Relaxed surfaces of SrCa2UN4 (Fmm2)

Miller indices refer to the conventional cell with roughly a = 7.2 Å, b = 9.9 Å, c = 7.2 Å. A slab's termination, or an adsorbate's site, needn't be the most stable one. Unless it was free, the lattice is the bulk crystal's, which may come from another functional.

A (101) slab (10 Ca, 20 N, 5 Sr and 5 U atoms), relaxed in r2SCAN with the first 8 atoms held:
40
Lattice="5.0687 0 0 0 9.787 0 0 0 25.8712" pbc="T T F"
N 2.44 0 12.779
Ca 2.418 2.447 13.028
N 4.944 2.889 13.019
N 2.169 4.894 13.048
N 4.944 6.898 13.019
Ca 2.418 7.34 13.028
Sr 4.983 0 13.058
U 5.017 4.894 13.093
Sr 4.94 0 7.945
Ca 2.399 2.467 8.148
N 4.922 2.949 8.112
N 2.088 4.894 8.085
N 4.922 6.839 8.112
Ca 2.399 7.32 8.148
U 5.029 4.894 8.172
N 2.402 0 8.344
U 2.454 0 10.523
N 4.873 0 10.465
N 2.428 2.086 10.54
N 2.428 7.701 10.54
Ca 4.969 2.417 10.572
Sr 2.475 4.894 10.583
N 5.004 4.894 10.643
Ca 4.969 7.37 10.572
Sr 2.482 4.894 15.532
U 2.483 0 15.629
N 2.433 2.02 15.57
Ca 4.975 2.419 15.582
Ca 4.975 7.368 15.582
N 2.433 7.767 15.57
N 4.787 0 15.697
N 5.01 4.894 15.745
N 2.406 0 17.781
Ca 2.418 2.483 18.009
N 4.949 2.912 18.043
N 2.148 4.894 18.034
U 5.045 4.894 18
N 4.949 6.875 18.043
Ca 2.418 7.304 18.009
Sr 4.948 0 18.224

A (111) slab (6 Ca, 12 N, 3 Sr and 3 U atoms), relaxed in r2SCAN with the first 8 atoms held:
24
Lattice="5.0687 0 0 -2.5147 5.5108 0 0 0 27.8239" pbc="T T F"
Ca -0.057 5.37 12.211
N -0.086 0.256 12.406
U -0.013 2.002 13.393
N 2.208 2.023 13.353
N -0.086 3.816 14.25
Ca 2.458 4.205 14.461
N -0.075 0.981 15.365
Sr 2.468 0.853 15.613
Ca 2.483 2.319 7.819
N -0.051 2.63 7.971
U 0.018 4.321 8.897
N 2.285 4.3 8.872
N 2.479 0.668 9.649
Ca -0.052 1.012 9.861
N -0.033 3.348 10.832
Sr 2.51 3.223 11.164
Ca -0.083 3.07 16.702
N 2.449 3.451 16.855
N -0.216 5.17 17.981
U 2.488 5.192 17.963
N -0.1 1.589 18.657
Ca 2.438 1.906 18.792
N 2.433 4.053 19.69
Sr -0.098 3.807 20.105

A (001) slab (6 Ca, 12 N, 3 Sr and 3 U atoms), relaxed in r2SCAN with the first 8 atoms held:
24
Lattice="6.0738 0 0 -1.8113 5.7975 0 0 0 24.3583" pbc="T T F"
Sr 0 0 11.335
N 3.746 1.711 11.28
N 0.516 4.086 11.28
U 2.131 2.899 11.384
N 1.179 1.603 12.916
N 3.084 4.194 12.916
Ca 3.037 0 13.078
Ca -0.906 2.899 13.078
Sr 2.131 2.899 7.686
U 0 0 7.901
N 4.532 1.133 7.872
N -0.27 4.664 7.872
N 1.028 1.398 9.259
N 3.235 4.399 9.259
Ca 3.037 0 9.499
Ca -0.906 2.899 9.499
N 4.346 1.27 14.949
Sr 2.131 2.899 14.93
N -0.083 4.527 14.949
U 0 0 15
N 0.927 1.261 16.304
N 3.336 4.537 16.304
Ca 3.037 0 16.491
Ca -0.906 2.899 16.491
